Relaxed point defects in DyNiRh (Imma)

Each is one defect in a periodic cell, named by the atoms that it adds and removes. Nearby atoms may have rearranged, and its site needn't be the most stable one. Unless it was free, the lattice is the bulk crystal's, which may come from another functional.

One Dy vacancy (Dy15Ni16Rh16), relaxed in r2SCAN:
47
Lattice="9.9432 0 0 -4.9716 5.3646 -7.2501 4.9716 5.3646 7.2501" pbc="T T T"
Rh 4.972 5.368 -7.22
Dy 0 4.036 -4.519
Dy 4.972 4.54 -4.153
Rh -2.393 5.36 -3.648
Rh 2.393 5.36 -3.648
Dy 0 6.706 -2.654
Ni -1.235 3.993 -1.812
Ni 1.235 3.993 -1.812
Ni 3.701 3.955 -1.751
Ni 6.242 3.955 -1.751
Dy 2.888 6.706 -1.171
Dy 7.055 6.706 -1.171
Dy 2.506 1.341 -0.864
Dy 7.437 1.341 -0.864
Rh 4.972 0.014 -0.002
Rh 4.972 2.668 -0.002
Rh 9.943 2.679 0.03
Rh 0 5.392 -0.048
Rh 0 8.019 -0.048
Rh 4.972 5.303 0.066
Rh 4.972 8.108 0.066
Dy 2.382 4.117 0.895
Dy 7.561 4.117 0.895
Dy 2.382 9.294 0.895
Dy 7.561 9.294 0.895
Ni 1.254 6.706 1.728
Ni 8.689 6.706 1.728
Ni 1.31 1.341 1.783
Ni 3.751 1.341 1.786
Ni 6.192 1.341 1.786
Ni 8.633 1.341 1.783
Ni 3.724 6.706 1.823
Ni 6.219 6.706 1.823
Dy 4.972 4.01 2.731
Dy 9.943 3.506 3.097
Rh 2.579 2.687 3.602
Rh 7.365 2.687 3.602
Rh 7.476 5.365 3.615
Rh 12.41 5.365 3.615
Rh 7.476 8.047 3.615
Rh 12.41 8.047 3.615
Dy 9.943 6.706 4.318
Dy 4.972 6.706 4.49
Ni 3.736 4.053 5.438
Ni 6.207 4.053 5.438
Ni 8.673 4.092 5.499
Ni 11.214 4.092 5.499

One Ni vacancy (Dy16Ni15Rh16), relaxed in r2SCAN:
47
Lattice="9.9432 0 0 -4.9716 5.3646 -7.2501 4.9716 5.3646 7.2501" pbc="T T T"
Rh -0.026 5.363 -7.238
Ni -1.208 6.706 -5.385
Dy 0.006 4.022 -4.486
Dy 4.963 3.992 -4.498
Rh 2.48 2.681 -3.617
Rh -2.458 5.377 -3.624
Rh 2.512 5.363 -3.637
Rh -2.458 8.034 -3.624
Dy 5.01 6.706 -2.789
Dy 0.043 6.706 -2.732
Ni -1.243 4.023 -1.813
Ni 1.253 4.027 -1.804
Ni 3.729 4.023 -1.813
Ni 6.204 4.02 -1.821
Ni 1.253 9.384 -1.804
Dy 7.414 1.341 -0.893
Dy 2.523 6.706 -0.882
Dy 7.469 6.706 -0.863
Dy 2.447 1.341 -0.836
Rh 9.916 0.013 -0.001
Rh 4.945 2.683 0.012
Rh 9.916 2.67 -0.001
Rh 0.01 5.366 0.005
Rh 4.977 5.366 -0.009
Rh 0.01 8.045 0.005
Rh 4.977 8.045 -0.009
Dy 7.451 4.025 0.861
Dy 2.494 4.055 0.873
Dy 2.494 9.356 0.873
Dy 7.451 9.387 0.861
Ni 6.214 1.341 1.813
Ni 8.666 1.341 1.76
Ni 1.243 6.706 1.813
Ni 3.728 6.706 1.807
Ni 6.214 6.706 1.813
Ni 8.701 6.706 1.818
Dy 4.978 4.025 2.764
Dy 9.935 4.055 2.752
Rh 7.484 2.683 3.613
Rh 7.452 5.366 3.634
Rh 12.419 5.366 3.62
Rh 12.419 8.045 3.62
Dy 4.96 6.706 4.488
Dy 9.906 6.706 4.507
Ni 3.729 4.023 5.438
Ni 8.7 4.023 5.438
Ni 11.176 4.027 5.429

One Rh vacancy (Dy16Ni16Rh15), relaxed in r2SCAN:
47
Lattice="9.9432 0 0 -4.9716 5.3646 -7.2501 4.9716 5.3646 7.2501" pbc="T T T"
Dy 0 4.002 -4.53
Dy 4.972 4.023 -4.481
Rh -2.486 2.682 -3.625
Rh 2.486 2.682 -3.625
Rh -2.501 5.358 -3.647
Rh 2.501 5.358 -3.647
Dy 0 6.661 -2.797
Dy 4.972 6.709 -2.748
Ni -1.241 4.019 -1.826
Ni 1.241 4.019 -1.826
Ni 3.728 4.019 -1.813
Ni 6.216 4.019 -1.813
Ni -1.217 9.349 -1.822
Ni 1.217 9.349 -1.822
Ni 3.712 9.393 -1.794
Ni 6.231 9.393 -1.794
Dy 2.482 6.692 -0.873
Dy 7.462 6.692 -0.873
Dy 2.459 1.356 -0.846
Dy 7.485 1.356 -0.846
Rh 4.972 0 0
Rh 4.972 2.681 -0.003
Rh 9.943 2.654 0.019
Rh 0 5.365 0
Rh 4.972 5.365 0
Rh 4.972 8.048 0.003
Rh 0 8.075 -0.019
Dy 2.459 9.373 0.846
Dy 7.485 9.373 0.846
Dy 2.482 4.037 0.873
Dy 7.462 4.037 0.873
Ni 3.712 1.336 1.794
Ni 6.231 1.336 1.794
Ni 8.727 1.38 1.822
Ni 11.16 1.38 1.822
Ni 3.728 6.71 1.813
Ni 6.216 6.71 1.813
Ni 8.702 6.711 1.826
Ni 11.184 6.711 1.826
Dy 4.972 4.02 2.748
Dy 9.943 4.068 2.797
Rh 2.486 2.682 3.625
Rh 7.457 2.682 3.625
Rh 2.501 5.371 3.647
Rh 7.443 5.371 3.647
Dy 4.972 6.706 4.481
Dy 9.943 6.727 4.53
